Relaxed point defects in Sm3NS3 (Pnma)

Each is one defect in a periodic cell, named by the atoms that it adds and removes. Nearby atoms may have rearranged, and its site needn't be the most stable one. Unless it was free, the lattice is the bulk crystal's, which may come from another functional.

One interstitial Fe atom (FeN12S36Sm36, charge +3, atomic moments summing to 4.3 μB), loosely relaxed in r2SCAN:
85
Lattice="0 -11.8281 0 -12.1643 0 0 0 0 -13.0389" pbc="T T T"
S -1.651 -6.898 -12.951
S -1.616 -10.958 -12.903
S -1.619 -2.843 -12.903
Fe -0.507 -0.987 -12.351
S -5.007 -10.831 -11.707
S -4.998 -6.9 -11.675
S -5.009 -2.966 -11.709
Sm -6.982 -8.841 -11.333
Sm -6.982 -4.96 -11.332
Sm -6.993 -0.983 -11.341
Sm -2.666 -8.832 -11.247
Sm -2.671 -4.97 -11.247
Sm -11.647 -6.901 -11.123
Sm -3.07 -0.985 -11.073
Sm -11.499 -10.594 -10.933
Sm -11.5 -3.209 -10.933
S -8.787 -10.84 -10.503
S -8.865 -6.9 -10.514
S -8.785 -2.958 -10.501
N -0.475 -0.988 -10.514
N -0.548 -4.988 -10.351
N -0.546 -8.817 -10.348
S -2.761 -10.874 -9.067
N -6.577 -8.868 -9.133
S -2.807 -6.902 -9.072
N -6.578 -4.93 -9.133
S -2.76 -2.93 -9.07
N -6.538 -0.987 -9.141
Sm -5.555 -10.824 -8.367
Sm -5.549 -6.898 -8.398
Sm -5.551 -2.973 -8.366
Sm -8.703 -8.843 -8.287
Sm -8.705 -4.957 -8.285
Sm -8.679 -0.982 -8.305
Sm -0.923 -0.989 -8.194
Sm -0.99 -8.834 -8.128
Sm -0.99 -4.97 -8.132
S -11.14 -10.835 -7.973
S -11.138 -2.97 -7.973
S -11.137 -6.902 -7.863
S -7.785 -10.836 -6.593
S -7.743 -6.901 -6.58
S -7.785 -2.961 -6.597
S -4.406 -8.862 -6.432
S -4.405 -4.94 -6.43
S -4.431 -0.985 -6.421
S -1.012 -0.981 -5.238
S -1.053 -8.871 -5.144
S -1.05 -4.929 -5.144
Sm -11.176 -10.797 -4.908
Sm -11.178 -2.993 -4.908
Sm -11.228 -6.904 -4.842
Sm -3.474 -10.835 -4.723
Sm -3.437 -6.904 -4.701
Sm -3.472 -2.963 -4.723
Sm -6.624 -8.855 -4.611
Sm -6.627 -4.948 -4.614
Sm -6.651 -0.988 -4.635
S -9.382 -8.851 -3.955
S -9.388 -4.948 -3.954
S -9.417 -0.983 -3.973
N -5.617 -10.844 -3.903
N -5.571 -6.899 -3.879
N -5.616 -2.958 -3.906
N -11.655 -10.819 -2.724
N -11.654 -2.982 -2.724
N -11.662 -6.899 -2.639
S -3.33 -8.908 -2.472
S -3.333 -4.895 -2.474
S -3.351 -0.984 -2.531
Sm -0.555 -0.986 -2.307
Sm -0.542 -8.853 -1.979
Sm -0.544 -4.948 -1.979
Sm -9.527 -10.804 -1.83
Sm -9.526 -2.992 -1.831
Sm -5.252 -10.837 -1.717
Sm -9.529 -6.905 -1.743
Sm -5.186 -6.905 -1.68
Sm -5.254 -2.958 -1.719
S -7.185 -8.862 -1.327
S -7.185 -4.942 -1.33
S -7.239 -0.983 -1.315
S -10.583 -8.901 -0.071
S -10.582 -4.902 -0.074
S -10.601 -0.987 -0.106

One interstitial Fe atom (FeN12S36Sm36, charge +4, atomic moments summing to 3.5 μB), loosely relaxed in HSE06:
85
Lattice="0 -11.8281 0 -12.1643 0 0 0 0 -13.0389" pbc="T T T"
S -1.579 -10.982 -12.852
S -1.624 -6.898 -12.942
S -1.581 -2.813 -12.85
Fe -0.479 -0.986 -12.343
S -4.99 -10.842 -11.727
S -4.974 -6.897 -11.671
S -4.99 -2.957 -11.729
Sm -6.938 -8.843 -11.336
Sm -6.942 -4.954 -11.335
Sm -6.97 -0.986 -11.347
Sm -2.641 -8.813 -11.232
Sm -2.644 -4.989 -11.231
Sm -11.632 -6.9 -11.137
Sm -3.099 -0.985 -11.072
Sm -11.469 -10.551 -10.948
Sm -11.472 -3.252 -10.947
N -0.499 -0.989 -10.591
S -8.765 -10.834 -10.526
S -8.836 -6.9 -10.541
S -8.767 -2.963 -10.528
N -0.521 -8.814 -10.372
N -0.522 -4.99 -10.369
N -6.553 -8.867 -9.153
N -6.554 -4.934 -9.153
N -6.523 -0.986 -9.165
S -2.742 -10.88 -9.092
S -2.783 -6.901 -9.079
S -2.743 -2.922 -9.093
Sm -5.556 -10.826 -8.381
Sm -5.536 -6.899 -8.409
Sm -5.558 -2.973 -8.38
Sm -8.643 -8.84 -8.318
Sm -8.645 -4.957 -8.317
Sm -8.644 -0.986 -8.338
Sm -0.947 -8.823 -8.162
Sm -0.948 -4.98 -8.16
Sm -0.968 -0.988 -8.13
S -11.173 -10.862 -8.032
S -11.174 -2.942 -8.03
S -11.128 -6.901 -7.885
S -7.778 -10.839 -6.637
S -7.722 -6.898 -6.617
S -7.777 -2.96 -6.635
S -4.416 -8.865 -6.429
S -4.419 -4.936 -6.429
S -4.422 -0.988 -6.433
S -0.989 -0.986 -5.274
S -1.037 -8.872 -5.175
S -1.036 -4.928 -5.173
Sm -11.177 -10.788 -4.922
Sm -11.241 -6.9 -4.857
Sm -11.177 -3.01 -4.922
Sm -3.521 -10.837 -4.723
Sm -3.475 -6.9 -4.715
Sm -3.519 -2.967 -4.722
Sm -6.646 -0.988 -4.664
Sm -6.623 -8.849 -4.637
Sm -6.622 -4.953 -4.633
S -9.39 -8.851 -3.98
S -9.39 -4.949 -3.981
S -9.42 -0.986 -3.998
N -5.634 -10.84 -3.924
N -5.57 -6.9 -3.891
N -5.632 -2.959 -3.924
N -11.657 -10.83 -2.762
N -11.657 -2.968 -2.76
N -11.665 -6.899 -2.673
S -3.335 -8.917 -2.472
S -3.334 -4.882 -2.471
S -3.35 -0.986 -2.542
Sm -0.562 -0.986 -2.366
Sm -0.534 -8.845 -2.045
Sm -0.533 -4.956 -2.044
Sm -9.543 -10.798 -1.88
Sm -9.542 -3.003 -1.88
Sm -5.289 -10.846 -1.753
Sm -9.55 -6.901 -1.781
Sm -5.288 -2.954 -1.753
Sm -5.207 -6.9 -1.708
S -7.184 -8.859 -1.362
S -7.184 -4.941 -1.362
S -7.253 -0.987 -1.345
S -10.627 -0.987 -0.17
S -10.614 -8.904 -0.121
S -10.613 -4.899 -0.121

One interstitial Fe atom (FeN12S36Sm36, charge +3, atomic moments summing to 4.4 μB), relaxed in HSE06:
85
Lattice="0 -11.8281 0 -12.1643 0 0 0 0 -13.0389" pbc="T T T"
S -1.615 -10.949 -12.876
S -1.631 -6.901 -12.92
S -1.618 -2.85 -12.876
Fe -0.491 -0.986 -12.347
S -4.997 -10.847 -11.689
S -4.981 -6.898 -11.655
S -4.998 -2.953 -11.689
Sm -6.939 -8.848 -11.308
Sm -6.941 -4.952 -11.306
Sm -6.974 -0.986 -11.324
Sm -2.627 -8.832 -11.221
Sm -2.628 -4.969 -11.222
Sm -11.635 -6.9 -11.112
Sm -3.059 -0.985 -11.053
Sm -11.49 -10.585 -10.928
Sm -11.491 -3.217 -10.929
S -8.771 -10.831 -10.499
S -8.837 -6.9 -10.515
S -8.771 -2.967 -10.499
N -0.448 -0.988 -10.514
N -0.521 -8.815 -10.349
N -0.522 -4.988 -10.349
S -2.742 -10.88 -9.055
N -6.558 -8.865 -9.129
S -2.785 -6.902 -9.059
N -6.557 -4.936 -9.128
S -2.742 -2.923 -9.057
N -6.537 -0.987 -9.142
Sm -5.557 -10.827 -8.374
Sm -5.535 -6.9 -8.391
Sm -5.556 -2.971 -8.371
Sm -8.657 -8.848 -8.294
Sm -8.656 -4.95 -8.293
Sm -8.647 -0.984 -8.31
Sm -0.877 -0.988 -8.222
Sm -0.947 -8.826 -8.147
Sm -0.949 -4.981 -8.148
S -11.137 -10.82 -7.987
S -11.138 -2.985 -7.988
S -11.125 -6.902 -7.859
S -7.765 -10.839 -6.613
S -7.721 -6.9 -6.601
S -7.765 -2.958 -6.613
S -4.436 -8.869 -6.41
S -4.434 -4.935 -6.409
S -4.46 -0.987 -6.403
S -1.058 -8.865 -5.152
S -1.058 -4.932 -5.15
S -0.994 -0.983 -5.231
Sm -11.204 -10.784 -4.894
Sm -11.205 -3.01 -4.895
Sm -11.264 -6.9 -4.824
Sm -3.525 -10.839 -4.715
Sm -3.49 -6.904 -4.698
Sm -3.525 -2.963 -4.714
Sm -6.631 -8.856 -4.609
Sm -6.633 -4.948 -4.612
Sm -6.657 -0.987 -4.624
S -9.399 -8.847 -3.962
S -9.401 -4.951 -3.963
S -9.44 -0.984 -3.981
N -5.637 -10.842 -3.895
N -5.595 -6.9 -3.875
N -5.638 -2.96 -3.895
N -11.672 -10.819 -2.733
N -11.672 -2.978 -2.734
N -11.686 -6.898 -2.643
S -3.35 -8.899 -2.481
S -3.352 -4.905 -2.483
S -3.359 -0.986 -2.543
Sm -0.563 -0.985 -2.327
Sm -0.553 -8.855 -1.999
Sm -0.555 -4.944 -1.997
Sm -9.567 -10.801 -1.848
Sm -9.575 -6.902 -1.759
Sm -9.566 -2.996 -1.848
Sm -5.277 -10.839 -1.73
Sm -5.227 -6.903 -1.697
Sm -5.278 -2.959 -1.731
S -7.191 -8.865 -1.336
S -7.191 -4.937 -1.338
S -7.236 -0.986 -1.336
S -10.614 -8.898 -0.095
S -10.612 -4.904 -0.096
S -10.588 -0.985 -0.138

One interstitial Fe atom (FeN12S36Sm36, charge +2, atomic moments summing to 3.6 μB), loosely relaxed in HSE06:
85
Lattice="0 -11.8281 0 -12.1643 0 0 0 0 -13.0389" pbc="T T T"
S -1.626 -10.905 -12.865
S -1.63 -6.903 -12.914
S -1.627 -2.899 -12.865
Fe -0.451 -0.989 -12.313
S -5.027 -10.848 -11.681
S -4.992 -6.899 -11.666
S -5.029 -2.951 -11.681
Sm -6.947 -8.848 -11.307
Sm -6.949 -4.949 -11.306
Sm -6.975 -0.986 -11.325
Sm -2.615 -8.851 -11.236
Sm -2.616 -4.953 -11.237
Sm -2.971 -0.988 -11.15
Sm -11.633 -6.902 -11.108
Sm -11.51 -10.597 -10.938
Sm -11.511 -3.21 -10.935
S -8.782 -10.831 -10.491
S -8.841 -6.898 -10.501
S -8.783 -2.966 -10.493
N -0.407 -0.989 -10.465
N -0.516 -8.808 -10.339
N -0.517 -4.998 -10.338
S -2.744 -10.872 -9.064
N -6.56 -8.865 -9.133
S -2.788 -6.904 -9.052
N -6.561 -4.931 -9.132
S -2.743 -2.935 -9.065
N -6.548 -0.983 -9.145
Sm -5.546 -10.83 -8.398
Sm -5.538 -6.896 -8.406
Sm -5.547 -2.963 -8.398
Sm -8.662 -8.851 -8.289
Sm -8.662 -4.946 -8.288
Sm -8.65 -0.986 -8.306
Sm -0.873 -0.99 -8.261
Sm -0.944 -8.829 -8.149
Sm -0.945 -4.982 -8.147
S -11.125 -10.817 -7.964
S -11.128 -2.992 -7.964
S -11.116 -6.905 -7.845
S -7.743 -10.841 -6.62
S -7.707 -6.899 -6.608
S -7.744 -2.957 -6.618
S -4.449 -8.871 -6.408
S -4.449 -4.929 -6.407
S -4.466 -0.985 -6.402
S -1.016 -0.983 -5.213
S -1.082 -8.867 -5.147
S -1.082 -4.927 -5.146
Sm -11.236 -10.789 -4.883
Sm -11.236 -3.006 -4.882
Sm -11.297 -6.898 -4.808
Sm -3.517 -10.84 -4.716
Sm -3.491 -6.901 -4.701
Sm -3.518 -2.959 -4.717
Sm -6.638 -8.862 -4.601
Sm -6.638 -4.943 -4.602
Sm -6.657 -0.988 -4.612
S -9.411 -8.841 -3.986
S -9.412 -4.955 -3.985
S -9.447 -0.984 -4.009
N -5.629 -10.843 -3.896
N -5.601 -6.901 -3.884
N -5.63 -2.958 -3.896
N -11.682 -10.809 -2.723
N -11.682 -2.987 -2.722
N -11.696 -6.898 -2.625
S -3.351 -8.891 -2.493
S -3.353 -4.911 -2.495
S -3.358 -0.986 -2.539
Sm -0.555 -0.985 -2.28
Sm -0.558 -8.862 -1.951
Sm -0.56 -4.937 -1.948
Sm -9.57 -10.806 -1.848
Sm -9.585 -6.901 -1.765
Sm -9.571 -2.991 -1.847
Sm -5.265 -10.837 -1.729
Sm -5.227 -6.901 -1.708
Sm -5.264 -2.961 -1.729
S -7.208 -0.986 -1.358
S -7.186 -8.864 -1.346
S -7.185 -4.937 -1.348
S -10.556 -0.984 -0.225
S -10.585 -8.887 -0.092
S -10.583 -4.913 -0.092

One interstitial Fe atom (FeN12S36Sm36, charge +1, atomic moments summing to 2.8 μB), loosely relaxed in HSE06:
85
Lattice="0 -11.8281 0 -12.1643 0 0 0 0 -13.0389" pbc="T T T"
S -1.616 -10.867 -12.858
S -1.635 -6.901 -12.909
S -1.616 -2.92 -12.859
Fe -0.379 -0.972 -12.471
S -5.022 -10.838 -11.669
S -5.009 -6.903 -11.662
S -5.016 -2.959 -11.667
Sm -6.953 -8.862 -11.308
Sm -6.952 -4.938 -11.308
Sm -6.952 -0.987 -11.32
Sm -2.617 -8.853 -11.216
Sm -2.615 -4.944 -11.218
Sm -2.817 -0.981 -11.155
Sm -11.633 -6.896 -11.104
Sm -11.55 -10.676 -10.928
Sm -11.557 -3.109 -10.937
S -8.795 -10.837 -10.494
S -8.838 -6.901 -10.504
S -8.797 -2.961 -10.495
N -0.461 -0.983 -10.441
N -0.518 -8.81 -10.339
N -0.518 -4.984 -10.344
N -6.563 -8.869 -9.137
N -6.564 -4.933 -9.137
N -6.557 -0.987 -9.141
S -2.75 -10.846 -9.016
S -2.789 -6.9 -9.019
S -2.754 -2.952 -9.019
Sm -5.544 -10.836 -8.411
Sm -5.544 -6.899 -8.411
Sm -5.547 -2.963 -8.41
Sm -8.67 -8.857 -8.296
Sm -8.671 -4.941 -8.298
Sm -8.658 -0.985 -8.311
Sm -0.856 -0.989 -8.283
Sm -0.937 -8.83 -8.159
Sm -0.933 -4.967 -8.164
S -11.117 -10.806 -7.941
S -11.113 -2.992 -7.942
S -11.109 -6.902 -7.84
S -7.738 -10.839 -6.618
S -7.71 -6.899 -6.615
S -7.74 -2.96 -6.617
S -4.466 -8.869 -6.399
S -4.47 -4.936 -6.399
S -4.479 -0.988 -6.397
S -1.093 -4.935 -5.151
S -1.026 -0.989 -5.187
S -1.092 -8.866 -5.147
Sm -11.25 -10.796 -4.884
Sm -11.247 -3.009 -4.887
Sm -11.312 -6.897 -4.801
Sm -3.521 -10.843 -4.726
Sm -3.503 -6.902 -4.707
Sm -3.522 -2.964 -4.727
Sm -6.644 -8.862 -4.603
Sm -6.645 -4.943 -4.6
Sm -6.659 -0.989 -4.601
S -9.421 -8.841 -4.001
S -9.418 -4.962 -4.004
S -9.452 -0.987 -4.015
N -5.629 -10.839 -3.891
N -5.61 -6.902 -3.876
N -5.63 -2.963 -3.891
N -11.686 -10.809 -2.719
N -11.684 -2.995 -2.721
N -11.707 -6.9 -2.621
S -3.356 -8.884 -2.502
S -3.356 -4.92 -2.503
S -3.358 -0.988 -2.546
Sm -0.56 -0.992 -2.292
Sm -0.565 -8.87 -1.93
Sm -0.566 -4.932 -1.931
Sm -9.572 -3.002 -1.854
Sm -9.579 -10.806 -1.847
Sm -9.598 -6.9 -1.769
Sm -5.251 -10.842 -1.722
Sm -5.23 -6.899 -1.702
Sm -5.25 -2.963 -1.722
S -7.184 -8.869 -1.359
S -7.184 -4.935 -1.357
S -7.182 -0.988 -1.38
S -10.461 -0.992 -0.203
S -10.578 -8.887 -0.101
S -10.578 -4.914 -0.103

One interstitial Fe atom (FeN12S36Sm36, atomic moments summing to 2.4 μB), loosely relaxed in HSE06:
85
Lattice="0 -11.8281 0 -12.1643 0 0 0 0 -13.0389" pbc="T T T"
S -1.62 -10.869 -12.893
S -1.629 -6.9 -12.933
S -1.619 -2.933 -12.893
Fe -0.422 -0.986 -12.489
S -5.008 -10.838 -11.662
S -4.994 -6.899 -11.664
S -5.006 -2.958 -11.665
Sm -6.94 -8.862 -11.318
Sm -6.937 -4.939 -11.318
Sm -6.942 -0.987 -11.329
Sm -2.607 -8.857 -11.222
Sm -2.608 -4.943 -11.22
Sm -11.626 -6.901 -11.132
Sm -2.805 -0.984 -11.131
Sm -11.543 -10.7 -10.963
Sm -11.545 -3.101 -10.961
S -8.785 -10.838 -10.494
S -8.835 -6.898 -10.515
S -8.787 -2.961 -10.498
N -0.506 -8.818 -10.362
N -0.505 -4.985 -10.361
N -0.463 -0.986 -10.449
N -6.548 -0.986 -9.15
N -6.56 -8.866 -9.147
N -6.558 -4.933 -9.147
S -2.748 -10.839 -9.029
S -2.777 -6.902 -9.034
S -2.747 -2.965 -9.029
Sm -5.536 -10.833 -8.426
Sm -5.535 -6.899 -8.422
Sm -5.535 -2.964 -8.425
Sm -8.671 -8.851 -8.308
Sm -8.67 -4.945 -8.309
Sm -8.653 -0.984 -8.324
Sm -0.853 -0.988 -8.299
Sm -0.92 -8.837 -8.188
Sm -0.919 -4.971 -8.185
S -11.096 -10.812 -7.952
S -11.095 -2.99 -7.954
S -11.09 -6.902 -7.847
S -7.725 -10.838 -6.622
S -7.692 -6.898 -6.617
S -7.724 -2.96 -6.622
S -4.462 -8.866 -6.414
S -4.463 -4.938 -6.416
S -4.476 -0.988 -6.41
S -1.083 -8.866 -5.162
S -1.083 -4.929 -5.164
S -1.014 -0.985 -5.193
Sm -11.228 -10.786 -4.893
Sm -11.227 -3.007 -4.893
Sm -11.301 -6.894 -4.804
Sm -3.512 -10.839 -4.74
Sm -3.488 -6.9 -4.715
Sm -3.513 -2.966 -4.741
Sm -6.632 -8.863 -4.61
Sm -6.632 -4.942 -4.61
Sm -6.647 -0.988 -4.605
S -9.407 -8.839 -3.998
S -9.406 -4.956 -3.997
S -9.439 -0.984 -4.012
N -5.615 -10.839 -3.895
N -5.597 -6.902 -3.882
N -5.616 -2.963 -3.896
N -11.676 -10.808 -2.727
N -11.674 -2.989 -2.728
N -11.695 -6.899 -2.624
S -3.347 -0.989 -2.57
S -3.343 -8.883 -2.522
S -3.341 -4.921 -2.523
Sm -0.554 -0.986 -2.305
Sm -9.573 -10.817 -1.852
Sm -0.561 -8.87 -1.928
Sm -0.559 -4.929 -1.928
Sm -9.571 -2.984 -1.851
Sm -9.585 -6.899 -1.78
Sm -5.233 -10.841 -1.728
Sm -5.22 -6.899 -1.71
Sm -5.234 -2.963 -1.729
S -7.171 -8.874 -1.371
S -7.172 -4.933 -1.37
S -7.169 -0.989 -1.393
S -10.471 -0.985 -0.172
S -10.566 -8.888 -0.102
S -10.567 -4.911 -0.101
